Relaxed structures from a DFT study of PF3 adsorbed on Rh(111) precovered with 3.0 PF3 per nm²

They can include metastable forms and reference structures, such as a clean host or a free molecule. Learned potentials proposed many of the starting structures, and made any amorphous part.

A slab (F12P4Rh64), relaxed in rev-vdW-DF2 with the first 32 atoms held:
80
Lattice="10.7803 0 0 -5.3901 9.336 0 0 0 22.5" pbc="T T F"
Rh 0 1.556 6
Rh 2.695 1.556 6
Rh 5.39 1.556 6
Rh 8.085 1.556 6
Rh -1.347 3.89 6
Rh 1.347 3.89 6
Rh 4.043 3.89 6
Rh 6.738 3.89 6
Rh -2.695 6.224 6
Rh 0 6.224 6
Rh 2.695 6.224 6
Rh 5.39 6.224 6
Rh -4.043 8.558 6
Rh -1.348 8.558 6
Rh 1.348 8.558 6
Rh 4.043 8.558 6
Rh 1.347 0.778 8.2
Rh 4.043 0.778 8.2
Rh 6.738 0.778 8.2
Rh 9.433 0.778 8.2
Rh 0 3.112 8.2
Rh 2.695 3.112 8.2
Rh 5.39 3.112 8.2
Rh 8.085 3.112 8.2
Rh -1.347 5.446 8.2
Rh 1.347 5.446 8.2
Rh 4.043 5.446 8.2
Rh 6.738 5.446 8.2
Rh -2.695 7.78 8.2
Rh 0 7.78 8.2
Rh 2.695 7.78 8.2
Rh 5.39 7.78 8.2
Rh 2.688 0.003 10.38
Rh 5.384 0.002 10.379
Rh 8.078 0.003 10.38
Rh 10.774 0.002 10.379
Rh 1.344 2.339 10.379
Rh 4.039 2.336 10.358
Rh 6.734 2.339 10.379
Rh 9.429 2.336 10.358
Rh -0.007 4.671 10.38
Rh 2.689 4.67 10.379
Rh 5.383 4.671 10.38
Rh 8.079 4.67 10.379
Rh -1.351 7.007 10.379
Rh 1.343 7.004 10.358
Rh 4.039 7.007 10.379
Rh 6.734 7.004 10.358
Rh -0.015 1.563 12.523
Rh 2.687 1.564 12.526
Rh 5.375 1.563 12.523
Rh 8.077 1.564 12.526
Rh -1.356 3.893 12.526
Rh 4.035 3.893 12.526
Rh -2.71 6.231 12.523
Rh -0.008 6.232 12.526
Rh 2.68 6.231 12.523
Rh 5.382 6.232 12.526
Rh -4.051 8.561 12.526
Rh 1.339 8.561 12.526
Rh 1.34 3.894 12.704
Rh 6.73 3.894 12.704
Rh -1.355 8.562 12.704
Rh 4.035 8.562 12.704
P 1.33 3.901 14.841
P 6.72 3.9 14.841
P -1.365 8.568 14.841
P 4.025 8.569 14.841
F 3.318 0.411 15.616
F 8.704 0.409 15.615
F 0.668 2.698 15.618
F 6.056 2.699 15.618
F 2.699 3.933 15.623
F 8.089 3.93 15.623
F 0.614 5.074 15.615
F 6.007 5.075 15.615
F -2.035 7.37 15.618
F 3.361 7.368 15.618
F 0.005 8.591 15.623
F 5.395 8.597 15.623

A slab (F12P4Rh64), relaxed in rev-vdW-DF2 with the first 32 atoms held:
80
Lattice="10.7803 0 0 -5.3901 9.336 0 0 0 22.5" pbc="T T F"
Rh 0 1.556 6
Rh 2.695 1.556 6
Rh 5.39 1.556 6
Rh 8.085 1.556 6
Rh -1.347 3.89 6
Rh 1.347 3.89 6
Rh 4.043 3.89 6
Rh 6.738 3.89 6
Rh -2.695 6.224 6
Rh 0 6.224 6
Rh 2.695 6.224 6
Rh 5.39 6.224 6
Rh -4.043 8.558 6
Rh -1.348 8.558 6
Rh 1.348 8.558 6
Rh 4.043 8.558 6
Rh 1.347 0.778 8.2
Rh 4.043 0.778 8.2
Rh 6.738 0.778 8.2
Rh 9.433 0.778 8.2
Rh 0 3.112 8.2
Rh 2.695 3.112 8.2
Rh 5.39 3.112 8.2
Rh 8.085 3.112 8.2
Rh -1.347 5.446 8.2
Rh 1.347 5.446 8.2
Rh 4.043 5.446 8.2
Rh 6.738 5.446 8.2
Rh -2.695 7.78 8.2
Rh 0 7.78 8.2
Rh 2.695 7.78 8.2
Rh 5.39 7.78 8.2
Rh 2.689 0.002 10.379
Rh 5.383 0.003 10.38
Rh 8.079 0.002 10.379
Rh 10.773 0.003 10.38
Rh -1.351 2.339 10.379
Rh 1.344 2.336 10.358
Rh 4.039 2.339 10.379
Rh 6.734 2.336 10.358
Rh -0.006 4.67 10.379
Rh 2.688 4.671 10.38
Rh 5.384 4.67 10.379
Rh 8.078 4.671 10.38
Rh -4.046 7.007 10.379
Rh -1.352 7.004 10.358
Rh 1.344 7.007 10.379
Rh 4.039 7.004 10.358
Rh -0.008 1.564 12.526
Rh 2.68 1.563 12.523
Rh 5.382 1.564 12.526
Rh 8.07 1.563 12.523
Rh 1.339 3.893 12.526
Rh 6.729 3.893 12.526
Rh -2.703 6.232 12.526
Rh -0.015 6.231 12.523
Rh 2.687 6.232 12.526
Rh 5.375 6.231 12.523
Rh -1.356 8.561 12.526
Rh 4.035 8.561 12.526
Rh -1.355 3.894 12.704
Rh 4.035 3.894 12.704
Rh -4.05 8.562 12.704
Rh 1.34 8.562 12.704
P -1.366 3.9 14.841
P 4.025 3.9 14.841
P -4.059 8.568 14.841
P 1.33 8.569 14.841
F 0.679 0.442 15.617
F 6.007 0.408 15.615
F 3.359 2.7 15.618
F 8.748 2.7 15.618
F 0.004 3.927 15.623
F 5.395 3.927 15.623
F -2.077 5.076 15.615
F 3.315 5.077 15.616
F 0.666 7.368 15.619
F 5.998 7.401 15.619
F -2.689 8.528 15.623
F 2.699 8.6 15.623

A slab (F12P4Rh64), relaxed in rev-vdW-DF2 with the first 32 atoms held:
80
Lattice="10.7803 0 0 -5.3901 9.336 0 0 0 22.5" pbc="T T F"
Rh 0 1.556 6
Rh 2.695 1.556 6
Rh 5.39 1.556 6
Rh 8.085 1.556 6
Rh -1.347 3.89 6
Rh 1.347 3.89 6
Rh 4.043 3.89 6
Rh 6.738 3.89 6
Rh -2.695 6.224 6
Rh 0 6.224 6
Rh 2.695 6.224 6
Rh 5.39 6.224 6
Rh -4.043 8.558 6
Rh -1.348 8.558 6
Rh 1.348 8.558 6
Rh 4.043 8.558 6
Rh 1.347 0.778 8.2
Rh 4.043 0.778 8.2
Rh 6.738 0.778 8.2
Rh 9.433 0.778 8.2
Rh 0 3.112 8.2
Rh 2.695 3.112 8.2
Rh 5.39 3.112 8.2
Rh 8.085 3.112 8.2
Rh -1.347 5.446 8.2
Rh 1.347 5.446 8.2
Rh 4.043 5.446 8.2
Rh 6.738 5.446 8.2
Rh -2.695 7.78 8.2
Rh 0 7.78 8.2
Rh 2.695 7.78 8.2
Rh 5.39 7.78 8.2
Rh 2.689 0.001 10.379
Rh 5.384 0.004 10.38
Rh 8.079 0.001 10.379
Rh 10.774 0.004 10.38
Rh 1.344 2.337 10.358
Rh 4.037 2.338 10.379
Rh 6.734 2.336 10.358
Rh 9.428 2.338 10.379
Rh -0.006 4.669 10.379
Rh 2.689 4.673 10.38
Rh 5.384 4.669 10.379
Rh 8.079 4.672 10.38
Rh -1.352 7.004 10.358
Rh 1.342 7.007 10.379
Rh 4.039 7.004 10.358
Rh 6.732 7.006 10.379
Rh -0.007 1.562 12.526
Rh 2.682 1.565 12.523
Rh 5.384 1.562 12.526
Rh 8.072 1.565 12.523
Rh 1.336 3.893 12.526
Rh 6.727 3.893 12.526
Rh -2.702 6.23 12.526
Rh -0.013 6.233 12.523
Rh 2.688 6.23 12.526
Rh 5.377 6.233 12.523
Rh -1.359 8.561 12.526
Rh 4.032 8.561 12.526
Rh -1.355 3.894 12.704
Rh 4.035 3.894 12.703
Rh -4.05 8.562 12.704
Rh 1.34 8.562 12.704
P -1.365 3.9 14.841
P 4.024 3.9 14.84
P -4.06 8.565 14.841
P 1.33 8.568 14.841
F 2.001 0.426 15.62
F 7.397 0.426 15.619
F -0.706 2.698 15.622
F 4.659 2.686 15.622
F 8.042 3.93 15.616
F 2.65 3.957 15.615
F -0.655 5.075 15.618
F 4.755 5.061 15.618
F -3.362 7.385 15.622
F 2.022 7.385 15.623
F 5.346 8.549 15.616
F -0.044 8.56 15.616

A slab (F12P4Rh64), relaxed in rev-vdW-DF2 with the first 32 atoms held:
80
Lattice="10.7803 0 0 -5.3901 9.336 0 0 0 22.5" pbc="T T F"
Rh 0 1.556 6
Rh 2.695 1.556 6
Rh 5.39 1.556 6
Rh 8.085 1.556 6
Rh -1.347 3.89 6
Rh 1.347 3.89 6
Rh 4.043 3.89 6
Rh 6.738 3.89 6
Rh -2.695 6.224 6
Rh 0 6.224 6
Rh 2.695 6.224 6
Rh 5.39 6.224 6
Rh -4.043 8.558 6
Rh -1.348 8.558 6
Rh 1.348 8.558 6
Rh 4.043 8.558 6
Rh 1.347 0.778 8.2
Rh 4.043 0.778 8.2
Rh 6.738 0.778 8.2
Rh 9.433 0.778 8.2
Rh 0 3.112 8.2
Rh 2.695 3.112 8.2
Rh 5.39 3.112 8.2
Rh 8.085 3.112 8.2
Rh -1.347 5.446 8.2
Rh 1.347 5.446 8.2
Rh 4.043 5.446 8.2
Rh 6.738 5.446 8.2
Rh -2.695 7.78 8.2
Rh 0 7.78 8.2
Rh 2.695 7.78 8.2
Rh 5.39 7.78 8.2
Rh 2.691 0.002 10.358
Rh 5.385 0.005 10.379
Rh 8.081 0.002 10.358
Rh 10.775 0.005 10.379
Rh 1.342 2.334 10.379
Rh 4.037 2.338 10.38
Rh 6.732 2.335 10.379
Rh 9.427 2.338 10.38
Rh -0.004 4.67 10.358
Rh 2.69 4.673 10.379
Rh 5.386 4.67 10.358
Rh 8.08 4.673 10.379
Rh -1.353 7.003 10.379
Rh 1.342 7.006 10.38
Rh 4.037 7.003 10.379
Rh 6.732 7.006 10.38
Rh 2.684 1.559 12.526
Rh 8.074 1.559 12.526
Rh -1.354 3.896 12.526
Rh 1.334 3.899 12.523
Rh 4.036 3.896 12.526
Rh 6.724 3.899 12.523
Rh -0.011 6.227 12.526
Rh 5.379 6.227 12.526
Rh -4.049 8.564 12.526
Rh -1.361 8.567 12.523
Rh 1.341 8.564 12.526
Rh 4.029 8.567 12.523
Rh -0.007 1.56 12.704
Rh 5.383 1.56 12.704
Rh -2.702 6.228 12.704
Rh 2.688 6.228 12.704
P -0.017 1.566 14.841
P 5.377 1.566 14.841
P -2.712 6.234 14.841
P 2.677 6.233 14.841
F 0.647 0.367 15.623
F 6.064 0.38 15.622
F 4.004 1.565 15.619
F 9.389 1.591 15.616
F 0.688 2.744 15.618
F 6.061 2.757 15.617
F -2.034 5.043 15.623
F 3.341 5.035 15.623
F 6.695 6.243 15.616
F 1.302 6.257 15.615
F -2.021 7.42 15.618
F 3.38 7.412 15.619
